Relaxed structures from a DFT study of Ti(CH3NCH2)(N(CH3)2)Cl2 adsorbed on Al-terminated γ-TiAl(110)

They can include metastable forms and reference structures, such as a clean host or a free molecule. Learned potentials proposed many of the starting structures, and made any amorphous part.

A slab (Al48C4Cl2H11N2Ti37), relaxed in rev-vdW-DF2 with the first 48 atoms held:
104
Lattice="12.1905 0 0 -4.0635 11.2331 0 0 0 27.5" pbc="T T F"
Al 0 1.404 6
Al 4.064 1.404 6
Al 8.127 1.404 6
Al 0 4.212 6
Al 4.064 4.212 6
Al 8.127 4.212 6
Al 0 7.021 6
Al 4.064 7.021 6
Al 8.127 7.021 6
Al 0 9.829 6
Al 4.064 9.829 6
Al 8.127 9.829 6
Ti 2.032 0 7.404
Ti 6.095 0 7.404
Ti 10.159 0 7.404
Ti 2.032 2.808 7.404
Ti 6.095 2.808 7.404
Ti 10.159 2.808 7.404
Ti -2.032 5.617 7.404
Ti 2.032 5.617 7.404
Ti 6.095 5.617 7.404
Ti -2.032 8.425 7.404
Ti 2.032 8.425 7.404
Ti 6.095 8.425 7.404
Al 0 1.404 8.808
Al 4.064 1.404 8.808
Al 8.127 1.404 8.808
Al 0 4.212 8.808
Al 4.064 4.212 8.808
Al 8.127 4.212 8.808
Al 0 7.021 8.808
Al 4.064 7.021 8.808
Al 8.127 7.021 8.808
Al 0 9.829 8.808
Al 4.064 9.829 8.808
Al 8.127 9.829 8.808
Ti 2.032 0 10.212
Ti 6.095 0 10.212
Ti 10.159 0 10.212
Ti 2.032 2.808 10.212
Ti 6.095 2.808 10.212
Ti 10.159 2.808 10.212
Ti -2.032 5.617 10.212
Ti 2.032 5.617 10.212
Ti 6.095 5.617 10.212
Ti -2.032 8.425 10.212
Ti 2.032 8.425 10.212
Ti 6.095 8.425 10.212
Al 0.015 1.434 11.648
Al 4.056 1.406 11.638
Al 8.11 1.385 11.626
Al 4.061 4.221 11.636
Al 8.108 4.196 11.611
Al 4.066 7.01 11.621
Al 8.123 7.022 11.609
Al -0.006 9.813 11.615
Al 4.068 9.839 11.627
Al 8.133 9.845 11.614
Al 0.018 4.221 11.676
Al 0.016 6.989 11.661
Ti 2.042 0.005 13.027
Ti 6.095 2.78 13.03
Ti 6.122 5.611 13.013
Ti 10.063 5.576 13.022
Ti -2.089 8.414 13.037
Ti 2.082 8.428 12.992
Ti 6.12 8.452 12.992
Ti 10.174 0.032 13.051
Ti 10.05 2.783 13.059
Ti 1.979 11.219 13.06
Ti 2.123 2.826 13.163
Ti 2.043 5.616 13.221
Al 8.094 7.018 14.349
Al 4.178 7.081 14.297
Al 0.002 9.768 14.294
Al 4.071 9.839 14.342
Al 8.129 9.835 14.332
Al -0.016 1.388 14.436
Al 8.084 1.37 14.384
Al -0.165 4.09 14.448
Al 4.222 4.241 14.448
Al 8.081 4.192 14.384
Al -0.121 7.04 14.36
Al 4.071 1.36 14.581
H 2.229 5.842 15.267
C 1.146 5.912 15.586
Ti 2.081 2.97 15.91
N 0.659 4.628 16.128
H 1.254 6.661 16.396
H -1.822 11.018 16.419
N 3.63 1.408 16.497
Cl 0.304 1.613 16.824
Cl 3.695 4.508 16.826
H 5.408 2.535 16.876
C 3.066 0.156 17.04
H -0.216 10.602 17.08
H -0.857 5.618 17.242
C 4.816 1.728 17.324
H 5.464 0.836 17.402
C -0.083 4.841 17.381
H -0.576 3.915 17.697
H 2.691 0.306 18.068
H 0.601 5.176 18.182
H 4.524 2.035 18.344

A slab (Al48C4Cl2H11N2Ti37), relaxed in rev-vdW-DF2 with the first 48 atoms held:
104
Lattice="12.1905 0 0 -4.0635 11.2331 0 0 0 27.5" pbc="T T F"
Al 0 1.404 6
Al 4.064 1.404 6
Al 8.127 1.404 6
Al 0 4.212 6
Al 4.064 4.212 6
Al 8.127 4.212 6
Al 0 7.021 6
Al 4.064 7.021 6
Al 8.127 7.021 6
Al 0 9.829 6
Al 4.064 9.829 6
Al 8.127 9.829 6
Ti 2.032 0 7.404
Ti 6.095 0 7.404
Ti 10.159 0 7.404
Ti 2.032 2.808 7.404
Ti 6.095 2.808 7.404
Ti 10.159 2.808 7.404
Ti -2.032 5.617 7.404
Ti 2.032 5.617 7.404
Ti 6.095 5.617 7.404
Ti -2.032 8.425 7.404
Ti 2.032 8.425 7.404
Ti 6.095 8.425 7.404
Al 0 1.404 8.808
Al 4.064 1.404 8.808
Al 8.127 1.404 8.808
Al 0 4.212 8.808
Al 4.064 4.212 8.808
Al 8.127 4.212 8.808
Al 0 7.021 8.808
Al 4.064 7.021 8.808
Al 8.127 7.021 8.808
Al 0 9.829 8.808
Al 4.064 9.829 8.808
Al 8.127 9.829 8.808
Ti 2.032 0 10.212
Ti 6.095 0 10.212
Ti 10.159 0 10.212
Ti 2.032 2.808 10.212
Ti 6.095 2.808 10.212
Ti 10.159 2.808 10.212
Ti -2.032 5.617 10.212
Ti 2.032 5.617 10.212
Ti 6.095 5.617 10.212
Ti -2.032 8.425 10.212
Ti 2.032 8.425 10.212
Ti 6.095 8.425 10.212
Al 0.006 1.405 11.611
Al 4.064 1.415 11.622
Al 0.018 4.226 11.613
Al 4.07 4.208 11.644
Al 0.009 7.037 11.626
Al 4.074 7.018 11.633
Al -0.005 9.818 11.627
Al 4.071 9.846 11.618
Al 8.121 9.814 11.609
Al 8.11 1.438 11.65
Al 8.108 4.198 11.674
Al 8.111 6.986 11.657
Ti 10.208 0.012 13.034
Ti 2.019 2.817 13.018
Ti 10.254 2.845 13.036
Ti 2.027 5.646 13.024
Ti 6.087 8.419 13.025
Ti -2.055 11.206 12.988
Ti 1.991 11.23 12.993
Ti -1.937 5.626 13.066
Ti -2.057 8.389 13.052
Ti 2.079 8.438 13.052
Ti 6.068 2.812 13.24
Ti 6.021 5.598 13.169
Al 3.941 1.336 14.3
Al 0.038 1.405 14.347
Al 8.235 1.393 14.329
Al -0.007 9.814 14.336
Al 8.129 9.835 14.309
Al 4.067 9.877 14.313
Al 0.06 4.231 14.386
Al 0.032 7.052 14.377
Al 3.909 4.217 14.498
Al 8.289 4.267 14.461
Al 8.13 7.039 14.494
Al 4.03 7.055 14.504
H 5.821 2.543 15.291
C 6.929 2.534 15.539
Ti 6.189 5.509 15.909
N 7.36 3.791 16.172
H 6.943 1.714 16.288
N 7.849 6.862 16.458
H 9.466 5.465 16.648
H 6.673 8.642 16.617
Cl 4.365 4.024 16.808
Cl 4.533 7.163 16.804
H -2.293 7.157 16.956
C 9.102 6.4 17.095
C 7.491 8.13 17.135
H 8.371 8.803 17.157
H 8.773 3.043 17.597
C 7.799 3.565 17.56
H 7.047 2.952 18.083
H 7.897 4.51 18.106
H 8.966 6.255 18.182
H 7.179 7.946 18.178

A slab (Al48C4Cl2H11N2Ti37), relaxed in rev-vdW-DF2 with the first 48 atoms held:
104
Lattice="12.1905 0 0 -4.0635 11.2331 0 0 0 27.5" pbc="T T F"
Al 0 1.404 6
Al 4.064 1.404 6
Al 8.127 1.404 6
Al 0 4.212 6
Al 4.064 4.212 6
Al 8.127 4.212 6
Al 0 7.021 6
Al 4.064 7.021 6
Al 8.127 7.021 6
Al 0 9.829 6
Al 4.064 9.829 6
Al 8.127 9.829 6
Ti 2.032 0 7.404
Ti 6.095 0 7.404
Ti 10.159 0 7.404
Ti 2.032 2.808 7.404
Ti 6.095 2.808 7.404
Ti 10.159 2.808 7.404
Ti -2.032 5.617 7.404
Ti 2.032 5.617 7.404
Ti 6.095 5.617 7.404
Ti -2.032 8.425 7.404
Ti 2.032 8.425 7.404
Ti 6.095 8.425 7.404
Al 0 1.404 8.808
Al 4.064 1.404 8.808
Al 8.127 1.404 8.808
Al 0 4.212 8.808
Al 4.064 4.212 8.808
Al 8.127 4.212 8.808
Al 0 7.021 8.808
Al 4.064 7.021 8.808
Al 8.127 7.021 8.808
Al 0 9.829 8.808
Al 4.064 9.829 8.808
Al 8.127 9.829 8.808
Ti 2.032 0 10.212
Ti 6.095 0 10.212
Ti 10.159 0 10.212
Ti 2.032 2.808 10.212
Ti 6.095 2.808 10.212
Ti 10.159 2.808 10.212
Ti -2.032 5.617 10.212
Ti 2.032 5.617 10.212
Ti 6.095 5.617 10.212
Ti -2.032 8.425 10.212
Ti 2.032 8.425 10.212
Ti 6.095 8.425 10.212
Al 4.062 1.408 11.649
Al -0.01 4.2 11.642
Al 4.059 4.212 11.649
Al 8.139 4.197 11.633
Al 0.003 7.023 11.62
Al 4.059 7.006 11.639
Al 8.129 7.023 11.613
Al 0.005 9.846 11.635
Al 4.064 9.825 11.624
Al 8.124 9.833 11.611
Al -0.011 1.412 11.651
Al 8.138 1.408 11.65
Ti 10.155 5.608 13.006
Ti -2.017 8.434 13.008
Ti 2.019 8.423 13.034
Ti 6.093 8.414 13.021
Ti 1.999 0.022 13.06
Ti 6.134 0.016 13.074
Ti 10.151 0.003 13.053
Ti 2.015 2.815 13.088
Ti 6.103 2.804 13.059
Ti 1.983 5.599 13.077
Ti 6.137 5.6 13.053
Ti 10.138 2.786 13.151
Al -0.017 7.046 14.336
Al 4.065 6.998 14.346
Al 8.15 7.041 14.317
Al 4.068 9.79 14.329
Al 8.137 9.793 14.293
Al 4.067 1.407 14.392
Al 4.076 4.214 14.386
Al -0.003 9.852 14.35
Al -0.036 4.238 14.503
Al 8.128 4.239 14.508
Al 0.011 1.37 14.567
Al 8.129 1.392 14.608
Ti 10.092 2.593 16.224
N -0.292 1.321 16.506
H 6.539 10.857 16.548
H 8.019 0.18 16.787
C 8.156 1.283 16.752
H 1.37 2.635 16.802
Cl -0.582 4.43 16.84
Cl 8.345 4.449 16.773
H 8.252 10.504 16.934
H 7.191 1.779 16.988
C 11.496 0.013 17.054
H 1.649 0.942 17.275
C 0.902 1.757 17.263
N 9.217 1.712 17.598
H 11.283 0.094 18.134
H 0.641 2.006 18.308
C 9.091 1.633 19.027
H 8.95 0.586 19.357
H 8.212 2.213 19.368
H 9.99 2.04 19.514

A slab (Al48C4Cl2H11N2Ti37), relaxed in rev-vdW-DF2 with the first 48 atoms held:
104
Lattice="12.1905 0 0 -4.0635 11.2331 0 0 0 27.5" pbc="T T F"
Al 0 1.404 6
Al 4.064 1.404 6
Al 8.127 1.404 6
Al 0 4.212 6
Al 4.064 4.212 6
Al 8.127 4.212 6
Al 0 7.021 6
Al 4.064 7.021 6
Al 8.127 7.021 6
Al 0 9.829 6
Al 4.064 9.829 6
Al 8.127 9.829 6
Ti 2.032 0 7.404
Ti 6.095 0 7.404
Ti 10.159 0 7.404
Ti 2.032 2.808 7.404
Ti 6.095 2.808 7.404
Ti 10.159 2.808 7.404
Ti -2.032 5.617 7.404
Ti 2.032 5.617 7.404
Ti 6.095 5.617 7.404
Ti -2.032 8.425 7.404
Ti 2.032 8.425 7.404
Ti 6.095 8.425 7.404
Al 0 1.404 8.808
Al 4.064 1.404 8.808
Al 8.127 1.404 8.808
Al 0 4.212 8.808
Al 4.064 4.212 8.808
Al 8.127 4.212 8.808
Al 0 7.021 8.808
Al 4.064 7.021 8.808
Al 8.127 7.021 8.808
Al 0 9.829 8.808
Al 4.064 9.829 8.808
Al 8.127 9.829 8.808
Ti 2.032 0 10.212
Ti 6.095 0 10.212
Ti 10.159 0 10.212
Ti 2.032 2.808 10.212
Ti 6.095 2.808 10.212
Ti 10.159 2.808 10.212
Ti -2.032 5.617 10.212
Ti 2.032 5.617 10.212
Ti 6.095 5.617 10.212
Ti -2.032 8.425 10.212
Ti 2.032 8.425 10.212
Ti 6.095 8.425 10.212
Al 0 1.41 11.631
Al -0.002 4.226 11.642
Al 4.078 4.193 11.641
Al 8.113 4.198 11.637
Al -0.002 7.01 11.642
Al 4.064 7.021 11.615
Al 8.126 7.02 11.616
Al 0.002 9.828 11.632
Al 4.057 9.833 11.615
Al 8.13 9.838 11.626
Al 4.074 1.407 11.655
Al 8.12 1.408 11.651
Ti 10.154 0.013 13.029
Ti 10.166 2.827 13.045
Ti 6.092 5.602 13.002
Ti -2.046 8.415 13.033
Ti 2.033 8.42 13.037
Ti 6.106 8.427 13
Ti 2.035 0.01 13.052
Ti 6.107 0.013 13.095
Ti 2.005 2.823 13.05
Ti 2.089 5.605 13.066
Ti 10.096 5.604 13.077
Ti 6.126 2.771 13.186
Al -0.004 6.999 14.348
Al 4.097 7.038 14.33
Al 8.099 7.046 14.339
Al -0.02 9.791 14.335
Al 4.088 9.794 14.303
Al 8.115 9.844 14.347
Al -0.013 1.411 14.38
Al 0.001 4.228 14.379
Al 3.995 1.4 14.519
Al 4.079 4.228 14.513
Al 8.091 4.245 14.522
Al 8.202 1.358 14.588
Ti 6.095 2.554 16.136
N 4.254 1.475 16.415
N 8.183 1.38 16.524
H 9.657 2.946 16.529
H 1.488 11.012 16.464
Cl 4.462 4.445 16.784
Cl 7.586 4.458 16.809
H 3.313 10.64 16.753
C 5.342 0.749 16.939
H 2.434 2.471 16.859
H 10.233 1.362 17.077
C 9.369 2.054 17.097
C 8.11 0.081 17.214
H 5.03 10.807 17.19
C 3.115 1.733 17.303
H 2.562 0.791 17.462
H 5.386 0.707 18.041
H 9.189 2.352 18.146
H 7.829 0.21 18.276
H 3.455 2.115 18.281
